Relaxed structures from a DFT study of an O vacancy near the interface of amorphous SiO2 on amorphous InGaZnO4 (model 2)

They can include metastable forms and reference structures, such as a clean host or a free molecule. Learned potentials proposed many of the starting structures, and made any amorphous part.

A periodic cell (Ga20In20O149Si35Zn20), relaxed in r2SCAN:
244
Lattice="11 0 0 0 11 0 0 0 26.7144" pbc="T T T"
O 1.227 6.93 0.037
In 0.044 9.136 0.005
O 6.88 1.302 0.14
O 3.518 9.018 0.17
Zn 8.897 0.945 0.26
Zn 10.577 3.271 0.504
O 7.178 3.827 0.577
O 6.692 6.816 0.689
Zn 5.706 0.055 0.893
O 6.683 9.41 0.854
O 9.602 10.293 1.037
Ga 2.474 10.494 1.158
Zn 2.732 7.579 1.337
Zn 0.21 5.98 1.578
O 9.363 2.291 1.683
Zn 2.225 2.564 1.687
O 3.993 6.204 1.705
O 4.127 0.026 1.838
O 0.823 4.039 1.834
O 9.277 5.785 1.839
O 1.348 9.107 1.771
O 1.492 0.838 2.094
In 8.187 9.451 2.448
Zn 10.481 0.797 2.531
In 5.771 6.694 2.581
In 7.881 3.403 2.695
O 1.447 6.738 2.898
O 3.327 3.308 3.005
In 2.962 5.312 3.333
O 6.513 2.053 3.429
O 7.508 7.709 3.42
Ga 4.529 10.204 3.514
O 8.889 0.032 3.561
O 6.88 5.147 3.567
O 3.421 8.732 3.64
Ga 8.747 6.144 3.669
Ga 1.445 8.483 3.665
O 6.374 10.228 3.696
In 0.234 3.699 3.864
Zn 4.705 2.414 3.986
Zn 1.885 0.789 4.23
O 9.256 4.204 4.241
O 0.192 1.708 4.269
O 4.529 6.333 4.425
O 3.818 0.615 4.474
Ga 7.271 0.766 4.542
O 10.037 6.995 4.615
O 0.839 10.017 4.585
O 1.642 4.724 5.131
Zn 10.04 0.144 5.197
Zn 6.909 8.672 5.175
Ga 5.843 5.183 5.27
Ga 3.695 7.783 5.437
O 4.608 3.72 5.532
O 1.772 7.809 5.524
O 8.63 1.46 5.676
O 5.013 9.092 5.872
O 6.648 6.795 6.144
O 8.327 9.66 6.08
O 6.175 0.996 6.237
Ga 2.841 3.669 6.177
In 0.223 6.389 6.188
O 2.454 1.841 6.34
In 9.106 3.343 6.395
O 7.103 4.274 6.365
In 4.253 0.171 6.525
Ga 1.077 9.521 6.452
O 0.008 0.036 6.922
O 3.932 6.772 7.024
O 9.553 5.332 7.19
O 2.688 9.906 7.248
Zn 7.893 0.482 7.339
Zn 6.202 2.76 7.264
Ga 7.749 5.859 7.327
Ga 0.931 1.533 7.419
O 10.956 3.085 7.406
Zn 5.533 7.803 7.473
O 10.879 8.381 7.472
Ga 9.056 8.896 7.564
O 2.86 4.173 7.928
O 8.072 2.354 8.131
O 1.072 6.138 8.223
Ga 2.977 6.018 8.375
O 8.216 7.465 8.364
O 4.42 0.659 8.595
Zn 0.043 4.525 8.725
O 8.383 10.181 8.778
Zn 3.354 2.538 8.877
O 5.425 3.099 8.992
O 5.424 8.806 9.025
O 1.681 1.458 9.102
O 7.192 5.294 9.059
Ga 0.663 7.86 9.246
In 3.532 9.755 9.171
O 2.579 7.792 9.569
Ga 8.605 2.745 9.825
O 4.191 5.814 9.804
Ga 8.724 6.206 9.815
Ga 5.658 4.683 9.911
O 0.51 9.614 10.047
Zn 9.841 10.602 10.025
O 9.958 1.539 10.169
O 9.49 4.42 10.18
O 10.334 7.102 10.258
In 7.046 8.969 10.275
In 5.293 1.369 10.423
Ga 0.691 2.01 10.522
O 1.04 3.835 10.824
O 3.714 2.678 10.85
O 7.359 2.177 11.105
Ga 3.7 7.113 11.133
O 3.494 10.626 11.065
O 7.882 7.146 11.181
O 6.105 10.641 11.306
O 8.74 9.758 11.518
Ga 2.737 3.935 11.654
O 5.907 4.762 11.747
In 1.577 10.136 11.753
Zn 10.576 4.697 11.922
O 5.308 7.887 11.858
O 0.904 1.119 12.103
O 2.982 5.706 12.229
In 9.661 7.965 12.252
O 2.716 8.29 12.298
In 7.653 0.418 12.423
Zn 6.909 3.405 12.671
In 4.418 9.67 12.736
In 6.685 6.435 12.765
O 10.775 6.316 12.874
Zn 1.464 7.067 13.165
O 0.309 9.075 13.313
O 2.585 3.436 13.427
O 6.195 1.836 13.483
O 8.064 4.744 13.55
O 10.331 3.469 13.603
O 8.161 7.59 13.839
O 2.442 10.517 13.811
O 8.984 0.711 13.868
In 0.947 2.114 13.889
O 5.605 10.47 14.199
In 3.466 5.097 14.251
O 5.276 6.239 14.416
Si 1.146 9.867 14.494
Si 9.166 4.096 14.574
Si 5.617 0.989 14.748
O 0.173 0.076 15.017
O 2.171 6.512 15.083
O 4.16 1.543 15.214
Si 9.534 10.971 15.158
O 8.303 3.018 15.433
Si 8.167 8.103 15.369
O 8.992 9.478 15.365
O 1.635 2.475 15.737
Si 5.298 7.245 15.72
O 4.026 8.245 15.654
O 9.851 5.002 15.758
O 6.602 8.155 15.82
O 1.442 8.928 15.771
O 6.594 1.143 16.049
Si 3.165 2.41 16.121
O 3.875 3.983 16.145
Si 2.517 7.769 16.062
O 9.189 0.772 16.51
Si 7.986 1.843 16.486
O 8.847 7.215 16.52
O 5.091 6.22 16.965
Si 9.394 5.817 17.082
Si 4.649 4.736 17.413
O 2.521 7.491 17.644
O 3.172 1.921 17.654
O 5.919 3.88 17.836
O 8.248 5.047 17.933
O 7.973 2.4 18.001
O 10.564 6.153 18.153
O 0.746 0.73 18.4
Si 7.394 3.807 18.504
O 3.628 4.796 18.641
Si 2.018 1.728 18.759
O 1.381 3.139 19.232
Si 2.563 7.877 19.211
O 9.876 9.714 19.259
O 2.972 9.414 19.484
Si 10.847 0.009 19.555
Si 10.846 6.501 19.714
O 1.125 7.476 19.814
O 2.889 1.048 19.951
O 3.644 6.999 20.014
O 7.331 3.799 20.113
Si 3.772 5.403 20.141
O 9.885 1.077 20.331
O 9.676 7.37 20.445
O 0.091 5.087 20.492
Si 2.548 10.582 20.532
Si 1.232 3.938 20.63
Si 9.283 8.934 20.6
O 0.949 10.501 20.648
O 5.213 5.16 20.753
O 2.617 4.696 21.014
O 7.69 8.985 20.967
Si 6.475 4.385 21.353
Si 9.363 0.533 21.776
O 0.965 2.806 21.758
O 9.804 9.926 21.835
O 7.744 0.469 21.907
O 3.193 10.476 21.983
O 7.356 5.446 22.162
Si 7.227 9.938 22.229
O 5.897 3.191 22.278
O 5.637 9.791 22.33
O 10.006 1.468 22.92
Si 4.397 10.543 23.031
Si 0.441 2.191 23.144
O 4.907 1.024 23.421
O 9.598 4.908 23.367
O 8.826 7.332 23.37
Si 8.243 5.814 23.451
Si 5.316 2.565 23.629
O 7.826 9.647 23.724
O 1.359 1.124 23.976
O 3.94 3.281 24.176
O 0.458 3.395 24.214
O 0.891 5.936 24.348
Si 8.864 8.588 24.388
O 3.86 9.825 24.368
Si 10.739 4.799 24.479
O 6.444 2.77 24.787
O 7.46 5.556 24.81
O 10.316 9.101 24.81
O 3.108 7.301 24.912
O 5.556 8.218 25.419
Si 3.976 8.594 25.399
Si 2.009 6.255 25.474
Si 1.166 1.166 25.599
Si 3.427 3.41 25.702
O 8.191 8.108 25.826
O 2.739 4.852 25.928
O 10.154 4.776 26.011
O 10.701 1.615 26.125
O 2.309 2.274 26.202
O 1.541 10.718 26.224
Si 6.31 2.782 26.407
Si 6.72 8.168 26.52
O 4.698 3.045 26.68
In 8.243 5.563 26.691

A periodic cell (Ga20In20O149Si35Zn20), relaxed in r2SCAN:
244
Lattice="11 0 0 0 11 0 0 0 26.7144" pbc="T T T"
In 8.287 5.655 0.003
Zn 9.072 1.14 0.245
O 3.577 9.07 0.176
O 7.041 1.379 0.252
O 7.248 3.883 0.537
Zn 10.759 3.575 0.594
O 6.7 6.894 0.745
O 7.041 9.491 1.032
O 9.907 10.539 0.956
Ga 2.691 10.574 1.129
Zn 2.654 7.601 1.252
Zn 6.228 0.199 1.552
Zn 2.415 2.574 1.744
O 3.9 6.25 1.689
O 9.567 2.458 1.767
O 1.516 9.237 1.783
O 4.338 0.037 1.862
O 1.064 4.06 1.995
O 9.076 5.506 2.021
O 1.703 0.87 2.161
In 8.816 9.103 2.329
Zn 10.632 0.767 2.417
Zn 10.454 7.01 2.462
In 7.871 3.393 2.582
In 5.671 6.631 2.587
O 1.346 6.878 2.894
O 3.568 3.385 2.979
In 2.736 5.274 3.16
O 6.569 1.883 3.252
O 7.354 7.566 3.51
Ga 4.509 10.224 3.534
O 8.916 10.863 3.484
O 6.689 4.984 3.597
Ga 1.581 8.605 3.624
In 0.022 3.656 3.735
O 3.484 8.717 3.712
O 6.324 10.198 3.745
Ga 8.413 5.96 3.817
Zn 4.803 2.374 4.009
O 0.151 1.677 4.198
Zn 1.907 0.868 4.29
O 9.095 4.064 4.337
Ga 7.351 0.629 4.448
O 4.37 6.22 4.418
O 3.838 0.624 4.528
O 9.957 6.721 4.501
O 0.896 10.04 4.6
Zn 10.084 0.139 5.094
O 1.502 4.653 5.055
Zn 6.845 8.652 5.091
Ga 5.684 5.112 5.305
Ga 3.664 7.691 5.448
O 1.732 7.782 5.532
O 8.616 1.357 5.631
O 4.552 3.6 5.618
O 4.987 9.003 5.935
Ga 2.73 3.621 6.107
In 0.202 6.333 6.131
O 6.568 6.694 6.138
O 8.245 9.577 6.079
O 6.164 0.955 6.214
O 2.301 1.813 6.258
In 9.008 3.254 6.394
O 7.025 4.204 6.37
Ga 1.048 9.485 6.449
In 4.296 0.052 6.525
O 10.94 10.979 6.899
O 3.905 6.693 7.038
O 9.506 5.292 7.131
Zn 6.11 2.688 7.241
Zn 7.847 0.396 7.283
Ga 7.686 5.778 7.31
O 2.648 9.888 7.255
Ga 0.848 1.484 7.404
O 10.846 3.018 7.413
O 10.824 8.326 7.434
Zn 5.518 7.738 7.479
Ga 8.999 8.834 7.548
O 2.764 4.113 7.873
O 8.008 2.27 8.117
O 1.016 6.092 8.183
O 8.159 7.396 8.334
Ga 2.918 5.944 8.361
O 4.384 0.614 8.578
Zn 10.948 4.501 8.665
Zn 3.301 2.505 8.843
O 8.338 10.12 8.769
O 5.364 3.059 8.98
O 5.375 8.742 9.034
O 1.63 1.429 9.074
O 7.146 5.235 9.056
Ga 0.614 7.816 9.214
In 3.49 9.706 9.165
O 2.526 7.74 9.547
Ga 8.563 2.695 9.797
O 4.117 5.74 9.806
Ga 8.668 6.171 9.797
Ga 5.609 4.637 9.906
O 0.463 9.573 10.02
Zn 9.795 10.57 10.003
O 9.449 4.381 10.146
O 9.924 1.503 10.16
O 10.282 7.067 10.225
In 6.999 8.948 10.273
In 5.243 1.34 10.408
Ga 0.658 1.987 10.507
O 3.652 2.635 10.825
O 1.007 3.805 10.827
O 3.454 10.586 11.048
O 7.317 2.15 11.086
Ga 3.654 7.075 11.121
O 7.838 7.122 11.161
O 6.06 10.62 11.294
O 8.695 9.735 11.507
Ga 2.707 3.907 11.646
O 5.874 4.732 11.738
In 1.531 10.107 11.727
Zn 10.542 4.669 11.901
O 5.261 7.857 11.853
O 0.88 1.096 12.088
O 2.945 5.677 12.232
In 9.624 7.942 12.228
O 2.669 8.26 12.273
In 7.602 0.394 12.423
Zn 6.903 3.387 12.658
In 4.366 9.641 12.742
O 10.741 6.296 12.84
In 6.653 6.41 12.752
Zn 1.432 7.031 13.157
O 0.271 9.06 13.286
O 2.583 3.398 13.418
O 6.165 1.833 13.474
O 8.061 4.732 13.521
O 10.326 3.463 13.602
O 8.964 0.718 13.833
O 8.133 7.574 13.815
O 2.417 10.485 13.787
In 0.934 2.093 13.88
O 5.585 10.468 14.173
In 3.443 5.064 14.252
O 5.258 6.203 14.4
Si 1.113 9.845 14.468
Si 9.158 4.098 14.566
Si 5.597 0.983 14.743
O 0.149 0.062 14.987
O 2.143 6.487 15.066
Si 9.506 10.976 15.127
O 4.142 1.527 15.224
Si 8.142 8.101 15.343
O 8.946 9.487 15.321
O 8.285 3.026 15.422
O 4.002 8.225 15.593
O 1.622 2.458 15.729
O 9.839 5.015 15.745
Si 5.277 7.226 15.693
O 1.411 8.901 15.739
O 6.576 8.142 15.788
O 6.586 1.14 16.034
Si 2.498 7.753 16.033
Si 3.148 2.399 16.132
O 3.854 3.976 16.153
O 9.176 0.779 16.481
Si 7.973 1.85 16.478
O 8.838 7.229 16.494
O 5.072 6.216 16.946
Si 9.384 5.835 17.073
Si 4.644 4.733 17.415
O 2.534 7.495 17.613
O 3.164 1.927 17.666
O 5.92 3.878 17.818
O 8.233 5.059 17.905
O 7.97 2.408 17.993
O 10.537 6.186 18.157
O 0.748 0.773 18.439
Si 7.392 3.819 18.498
O 3.656 4.808 18.664
Si 2.031 1.754 18.798
Si 2.579 7.904 19.178
O 1.421 3.176 19.265
O 9.873 9.771 19.312
O 2.989 9.445 19.429
Si 10.868 0.044 19.606
Si 10.855 6.543 19.714
O 1.139 7.516 19.775
O 2.91 1.063 19.977
O 3.666 7.038 19.986
O 7.342 3.842 20.105
Si 3.811 5.448 20.153
O 9.947 1.126 20.41
O 0.126 5.135 20.489
O 9.709 7.418 20.475
Si 2.583 10.58 20.526
Si 1.269 3.992 20.655
Si 9.319 8.982 20.666
O 0.986 10.493 20.656
O 5.259 5.234 20.765
O 2.655 4.753 21.033
O 7.736 9.037 21.059
Si 6.525 4.455 21.365
O 1 2.874 21.791
Si 9.438 0.582 21.861
O 9.866 9.97 21.896
O 7.82 0.525 22.001
O 3.244 10.415 21.962
O 7.437 5.503 22.158
O 5.96 3.28 22.312
Si 7.291 9.998 22.323
O 5.702 9.875 22.397
O 10.088 1.522 22.997
Si 4.421 10.611 23.031
Si 0.505 2.292 23.203
O 4.826 1.142 23.317
O 9.688 5.008 23.377
O 8.858 7.394 23.417
Si 8.303 5.864 23.472
Si 5.344 2.627 23.635
O 7.884 9.698 23.817
O 1.451 1.257 24.038
O 4.028 3.42 24.215
O 0.53 3.517 24.243
O 1.019 6.038 24.281
O 3.925 9.933 24.398
Si 10.836 4.94 24.492
Si 8.927 8.63 24.458
O 6.485 2.678 24.798
O 7.518 5.558 24.821
O 10.375 9.168 24.838
O 3.354 7.369 24.856
Si 2.136 6.43 25.393
Si 4.117 8.705 25.423
O 5.719 8.471 25.541
Si 1.28 1.335 25.665
Si 3.524 3.573 25.743
O 2.808 5.01 25.939
O 8.297 8.092 25.904
O 10.237 4.959 26.021
O 10.846 1.854 26.208
O 2.424 2.429 26.261
O 1.667 10.878 26.26
Si 6.385 2.787 26.416
O 1.333 7.252 26.544
O 4.799 3.165 26.701
Si 6.854 8.304 26.662
In 0.245 9.214 26.68

A periodic cell (Ga20In20O149Si35Zn20), relaxed in r2SCAN:
244
Lattice="11 0 0 0 11 0 0 0 26.7144" pbc="T T T"
O 4.727 3.086 0.023
O 1.282 6.959 0.085
In 0.036 9.155 0.133
Zn 8.92 1.13 0.244
O 3.532 9.084 0.201
O 6.933 1.337 0.298
Zn 10.642 3.409 0.533
O 7.193 3.865 0.574
O 6.673 6.848 0.708
O 6.976 9.438 0.983
O 9.805 10.631 0.992
Ga 2.58 10.574 1.149
Zn 2.746 7.652 1.343
Zn 6.122 0.084 1.531
Zn 0.101 6.139 1.615
Zn 2.299 2.621 1.686
O 3.978 6.266 1.731
O 9.455 2.434 1.753
O 1.465 9.192 1.824
O 4.233 0.04 1.876
O 0.896 4.155 1.888
O 9.199 5.619 1.907
O 1.595 0.907 2.133
In 8.828 9.094 2.315
Zn 10.506 0.812 2.478
In 5.762 6.709 2.6
In 7.882 3.461 2.658
O 1.39 6.782 2.937
O 3.39 3.362 3.014
O 6.541 2.01 3.332
In 2.897 5.339 3.293
O 7.457 7.677 3.463
O 8.882 10.866 3.525
O 6.824 5.111 3.588
Ga 4.449 10.226 3.555
Ga 8.663 6.133 3.716
Ga 1.454 8.526 3.663
O 3.408 8.724 3.713
O 6.281 10.277 3.67
In 0.158 3.689 3.804
Zn 4.745 2.408 3.986
Zn 1.869 0.83 4.225
O 0.151 1.71 4.238
O 9.225 4.198 4.305
Ga 7.313 0.697 4.444
O 4.476 6.309 4.441
O 3.787 0.655 4.514
O 0.844 10.035 4.603
O 9.958 6.971 4.665
Zn 10.034 0.125 5.138
O 1.58 4.693 5.091
Zn 6.891 8.724 5.071
Ga 5.795 5.175 5.284
O 1.737 7.806 5.549
Ga 3.673 7.774 5.457
O 8.611 1.435 5.608
O 4.587 3.692 5.553
O 5.011 9.086 5.885
Ga 2.799 3.659 6.144
O 6.618 6.767 6.145
O 8.261 9.657 6.102
O 6.159 1 6.21
In 0.194 6.391 6.186
O 2.392 1.848 6.329
In 9.059 3.312 6.379
O 7.074 4.253 6.364
In 4.261 0.15 6.528
Ga 1.053 9.522 6.459
O 10.964 0.03 6.907
O 3.917 6.784 7.043
Zn 6.164 2.736 7.242
O 9.529 5.312 7.196
O 2.667 9.911 7.249
Zn 7.856 0.447 7.281
Ga 7.723 5.837 7.317
Ga 0.886 1.525 7.41
O 10.905 3.071 7.391
Zn 5.55 7.811 7.452
O 10.844 8.381 7.474
Ga 9.017 8.883 7.562
O 2.832 4.173 7.895
O 8.048 2.313 8.109
O 1.041 6.127 8.205
Ga 2.95 6.01 8.368
O 8.187 7.446 8.358
O 4.397 0.647 8.591
Zn 10.975 4.527 8.689
O 8.351 10.168 8.78
Zn 3.322 2.541 8.856
O 5.398 3.09 8.975
O 5.402 8.785 9.023
O 1.649 1.465 9.089
O 7.168 5.274 9.054
Ga 0.631 7.851 9.239
In 3.515 9.735 9.164
O 2.546 7.777 9.561
Ga 8.579 2.722 9.802
O 4.154 5.791 9.807
Ga 8.692 6.193 9.809
Ga 5.631 4.671 9.903
O 0.476 9.602 10.043
Zn 9.809 10.596 10.018
O 9.938 1.53 10.166
O 9.464 4.402 10.165
O 10.307 7.083 10.247
In 7.022 8.966 10.271
In 5.271 1.368 10.409
Ga 0.67 2.007 10.519
O 3.69 2.674 10.831
O 1.021 3.827 10.834
O 7.333 2.167 11.089
Ga 3.676 7.099 11.132
O 3.467 10.607 11.054
O 7.857 7.14 11.173
O 6.076 10.639 11.295
O 8.711 9.749 11.516
Ga 2.72 3.925 11.653
O 5.895 4.753 11.736
In 1.55 10.126 11.743
Zn 10.554 4.687 11.915
O 5.284 7.879 11.856
O 0.892 1.113 12.097
O 2.965 5.694 12.234
In 9.639 7.957 12.244
O 2.69 8.277 12.287
In 7.618 0.407 12.427
Zn 6.907 3.402 12.661
In 4.388 9.661 12.736
In 6.667 6.427 12.76
O 10.755 6.309 12.861
Zn 1.445 7.051 13.164
O 0.289 9.069 13.301
O 2.585 3.416 13.424
O 6.182 1.841 13.478
O 8.061 4.739 13.539
O 10.327 3.468 13.607
O 8.146 7.58 13.83
O 2.43 10.502 13.8
O 8.971 0.703 13.851
In 0.939 2.106 13.888
O 5.596 10.476 14.177
In 3.454 5.08 14.255
O 5.266 6.221 14.408
Si 1.13 9.856 14.484
Si 9.16 4.096 14.576
Si 5.606 0.991 14.743
O 0.161 0.069 15.003
O 2.154 6.499 15.072
Si 9.52 10.966 15.143
O 4.15 1.54 15.216
O 8.979 9.471 15.349
O 8.293 3.017 15.428
Si 8.153 8.097 15.361
O 4.012 8.233 15.624
O 1.628 2.469 15.735
Si 5.287 7.236 15.708
O 9.841 5.005 15.761
O 6.586 8.154 15.801
O 1.427 8.914 15.757
O 6.588 1.139 16.04
Si 2.506 7.757 16.048
Si 3.156 2.405 16.129
O 3.862 3.981 16.153
O 9.18 0.768 16.494
Si 7.979 1.84 16.482
O 8.826 7.21 16.516
O 5.085 6.217 16.956
Si 9.385 5.82 17.09
Si 4.652 4.733 17.416
O 2.53 7.478 17.627
O 3.17 1.919 17.659
O 5.927 3.874 17.816
O 8.248 5.04 17.941
O 7.972 2.392 17.998
O 10.549 6.175 18.162
O 0.753 0.748 18.432
Si 7.392 3.797 18.507
O 3.657 4.793 18.662
Si 2.033 1.735 18.785
Si 2.583 7.879 19.192
O 1.414 3.152 19.257
O 9.886 9.74 19.307
O 2.986 9.421 19.441
Si 10.87 0.024 19.599
Si 10.859 6.517 19.723
O 1.149 7.48 19.8
O 2.916 1.046 19.963
O 3.675 7.013 19.997
O 7.318 3.784 20.114
Si 3.801 5.42 20.157
O 9.93 1.101 20.39
O 0.109 5.1 20.492
O 9.713 7.394 20.479
Si 2.585 10.569 20.524
Si 1.256 3.96 20.65
Si 9.32 8.957 20.659
O 0.988 10.491 20.661
O 5.236 5.177 20.785
O 2.636 4.73 21.029
O 7.735 9.006 21.047
Si 6.511 4.407 21.373
Si 9.415 0.561 21.841
O 0.996 2.835 21.783
O 9.86 9.954 21.886
O 7.796 0.49 21.981
O 3.258 10.416 21.954
O 7.439 5.475 22.12
Si 7.287 9.958 22.316
O 5.965 3.244 22.351
O 5.7 9.801 22.42
O 10.053 1.514 22.974
Si 4.422 10.555 23.043
Si 0.484 2.253 23.19
O 4.878 1.067 23.361
O 9.675 4.968 23.366
Si 8.294 5.835 23.437
O 8.862 7.361 23.389
Si 5.349 2.572 23.665
O 7.906 9.675 23.802
O 1.402 1.193 24.026
O 3.994 3.319 24.223
O 0.528 3.485 24.228
O 0.966 6.014 24.381
Si 8.925 8.585 24.447
O 3.862 9.864 24.382
Si 10.803 4.887 24.495
O 7.486 5.518 24.769
O 6.459 2.67 24.853
O 10.37 9.078 24.901
O 3.216 7.335 24.989
Si 4.038 8.673 25.45
Si 2.078 6.311 25.52
O 5.634 8.395 25.524
Si 1.193 1.236 25.649
Si 3.476 3.457 25.744
O 8.228 8.036 25.849
O 2.788 4.895 25.967
O 10.185 4.887 26.022
O 10.749 1.784 26.135
O 2.35 2.334 26.256
O 1.548 10.793 26.279
Si 6.323 2.758 26.472
Si 6.801 8.257 26.618
In 8.222 5.615 26.668

A periodic cell (Ga20In20O149Si35Zn20, charge +1, net moment 1 μB), relaxed in r2SCAN:
244
Lattice="11 0 0 0 11 0 0 0 26.7144" pbc="T T T"
O 1.218 6.956 0.044
In 0.074 9.162 0.008
O 6.89 1.315 0.171
O 3.524 9.025 0.194
Zn 8.91 0.944 0.278
Zn 10.576 3.276 0.51
O 7.195 3.837 0.6
O 6.701 6.824 0.703
Zn 5.692 0.061 0.871
O 6.681 9.42 0.86
O 9.599 10.274 1.05
Ga 2.481 10.501 1.182
Zn 2.744 7.583 1.344
Zn 0.227 5.981 1.573
O 9.373 2.294 1.701
Zn 2.231 2.567 1.682
O 4.009 6.208 1.712
O 0.818 4.044 1.849
O 9.295 5.828 1.832
O 1.336 9.117 1.779
O 4.134 0.04 1.851
O 1.5 0.845 2.119
In 8.154 9.493 2.456
Zn 10.498 0.806 2.555
In 5.787 6.699 2.584
In 7.89 3.409 2.704
O 1.471 6.744 2.89
O 3.311 3.313 3.016
In 2.981 5.321 3.341
O 7.524 7.733 3.417
O 6.519 2.079 3.456
Ga 4.537 10.219 3.527
O 8.894 0.05 3.566
O 6.908 5.167 3.57
O 3.426 8.747 3.636
Ga 8.765 6.16 3.661
Ga 1.449 8.485 3.673
O 6.383 10.252 3.703
In 0.246 3.701 3.87
Zn 4.702 2.428 3.993
O 9.273 4.218 4.229
Zn 1.893 0.809 4.27
O 0.193 1.719 4.286
O 4.55 6.356 4.417
O 3.833 0.628 4.488
Ga 7.275 0.79 4.565
O 10.073 7.002 4.589
O 0.846 10.023 4.588
O 1.642 4.737 5.119
Zn 10.033 0.133 5.214
Zn 6.926 8.684 5.188
Ga 5.851 5.199 5.275
Ga 3.705 7.8 5.438
O 4.594 3.756 5.51
O 1.783 7.812 5.521
O 8.643 1.477 5.686
O 5.028 9.106 5.86
O 6.658 6.809 6.137
O 8.358 9.669 6.07
Ga 2.839 3.688 6.18
In 0.219 6.415 6.203
O 6.191 1.01 6.25
O 2.447 1.861 6.32
In 9.116 3.359 6.411
O 7.103 4.28 6.361
In 4.274 0.176 6.539
Ga 1.089 9.536 6.457
O 0.023 0.052 6.921
O 3.947 6.777 7.012
O 9.555 5.351 7.147
O 2.707 9.909 7.242
Zn 6.225 2.773 7.287
Ga 7.759 5.873 7.321
Zn 7.913 0.504 7.363
Ga 0.935 1.554 7.419
O 10.974 3.115 7.403
Zn 5.542 7.809 7.478
O 10.889 8.395 7.465
Ga 9.063 8.911 7.574
O 2.862 4.194 7.926
O 8.085 2.376 8.139
O 1.075 6.148 8.217
Ga 2.985 6.046 8.375
O 8.226 7.471 8.352
O 4.426 0.676 8.598
Zn 0.106 4.513 8.776
O 8.389 10.194 8.778
Zn 3.364 2.561 8.881
O 5.427 3.116 8.996
O 7.203 5.303 9.047
O 5.434 8.832 9.011
O 1.694 1.479 9.093
In 3.537 9.771 9.179
Ga 0.668 7.878 9.252
O 2.584 7.803 9.553
Ga 8.614 2.755 9.842
O 4.209 5.84 9.794
Ga 8.73 6.217 9.815
Ga 5.67 4.703 9.911
O 0.512 9.633 10.042
Zn 9.831 10.612 10.05
O 9.974 1.55 10.152
O 9.499 4.432 10.176
O 10.335 7.12 10.249
In 7.025 8.971 10.306
In 5.293 1.389 10.438
Ga 0.705 2.013 10.522
O 3.711 2.693 10.85
O 1.043 3.853 10.793
O 7.363 2.182 11.109
Ga 3.712 7.121 11.139
O 3.492 10.637 11.067
O 7.884 7.15 11.179
O 6.096 10.658 11.305
O 8.726 9.764 11.524
Ga 2.735 3.95 11.656
O 5.922 4.775 11.74
O 5.322 7.911 11.849
In 1.574 10.145 11.757
Zn 10.574 4.7 11.932
O 0.914 1.134 12.104
O 2.998 5.714 12.228
In 9.661 7.973 12.259
O 2.721 8.296 12.287
In 7.625 0.416 12.457
Zn 6.919 3.419 12.677
In 6.691 6.443 12.775
In 4.406 9.68 12.753
O 10.787 6.328 12.859
Zn 1.472 7.077 13.176
O 0.315 9.083 13.307
O 2.564 3.451 13.422
O 6.181 1.861 13.484
O 8.074 4.762 13.542
O 10.333 3.485 13.602
O 8.167 7.6 13.837
O 2.45 10.514 13.809
O 8.999 0.728 13.854
In 0.938 2.122 13.9
O 5.629 10.492 14.181
In 3.462 5.096 14.264
O 5.272 6.246 14.407
Si 1.149 9.873 14.496
Si 9.168 4.113 14.577
Si 5.616 1.008 14.754
O 0.178 0.087 15.008
O 2.172 6.523 15.082
O 4.154 1.54 15.223
Si 9.536 10.988 15.152
O 8.299 3.032 15.422
Si 8.171 8.116 15.37
O 8.985 9.498 15.351
O 4.029 8.253 15.644
O 1.636 2.482 15.742
Si 5.299 7.249 15.717
O 9.849 5.017 15.761
O 6.604 8.157 15.812
O 1.442 8.934 15.77
O 6.598 1.16 16.047
Si 3.163 2.41 16.136
Si 2.521 7.778 16.066
O 3.875 3.983 16.151
O 9.194 0.793 16.501
Si 7.99 1.862 16.486
O 8.862 7.236 16.519
O 5.088 6.222 16.956
Si 9.391 5.833 17.088
Si 4.647 4.742 17.42
O 2.532 7.505 17.646
O 3.169 1.924 17.667
O 5.915 3.885 17.849
O 8.232 5.069 17.926
O 7.982 2.421 17.998
O 10.557 6.157 18.166
O 0.748 0.736 18.422
Si 7.394 3.822 18.509
O 3.626 4.81 18.645
Si 2.021 1.733 18.781
Si 2.566 7.888 19.216
O 1.385 3.143 19.253
O 9.877 9.724 19.285
O 2.974 9.424 19.492
Si 10.852 0.015 19.58
Si 10.848 6.51 19.724
O 1.127 7.487 19.812
O 2.894 1.054 19.973
O 3.647 7.01 20.022
O 7.34 3.812 20.12
Si 3.776 5.416 20.147
O 9.893 1.084 20.362
O 0.099 5.099 20.508
O 9.681 7.376 20.465
Si 2.554 10.586 20.548
Si 1.24 3.951 20.645
Si 9.288 8.939 20.623
O 0.955 10.508 20.672
O 5.221 5.171 20.754
O 2.627 4.706 21.026
O 7.696 8.991 21
Si 6.481 4.399 21.357
Si 9.375 0.537 21.805
O 0.973 2.829 21.786
O 7.756 0.476 21.949
O 9.811 9.928 21.864
O 3.202 10.471 22
O 7.363 5.46 22.17
O 5.906 3.213 22.299
Si 7.239 9.944 22.26
O 5.649 9.804 22.374
O 10.024 1.467 22.952
Si 4.401 10.56 23.05
Si 0.454 2.2 23.163
O 4.896 1.048 23.436
O 9.597 4.895 23.39
O 8.852 7.326 23.398
Si 8.249 5.814 23.46
Si 5.321 2.584 23.643
O 7.839 9.643 23.758
O 1.379 1.139 24
O 3.951 3.308 24.204
O 0.463 3.393 24.252
O 0.891 5.941 24.361
Si 8.88 8.585 24.408
O 3.868 9.853 24.401
Si 10.744 4.801 24.494
O 6.448 2.775 24.81
O 7.458 5.563 24.82
O 10.333 9.097 24.838
O 3.104 7.321 24.931
O 5.558 8.223 25.436
Si 3.979 8.61 25.414
Si 2.006 6.27 25.483
Si 1.181 1.183 25.617
Si 3.438 3.435 25.726
O 8.208 8.103 25.852
O 10.164 4.789 26.033
O 2.736 4.873 25.959
O 10.712 1.609 26.159
O 2.317 2.294 26.235
O 1.558 10.734 26.246
Si 6.318 2.795 26.427
Si 6.728 8.172 26.527
O 4.708 3.067 26.709
In 8.25 5.575 26.69
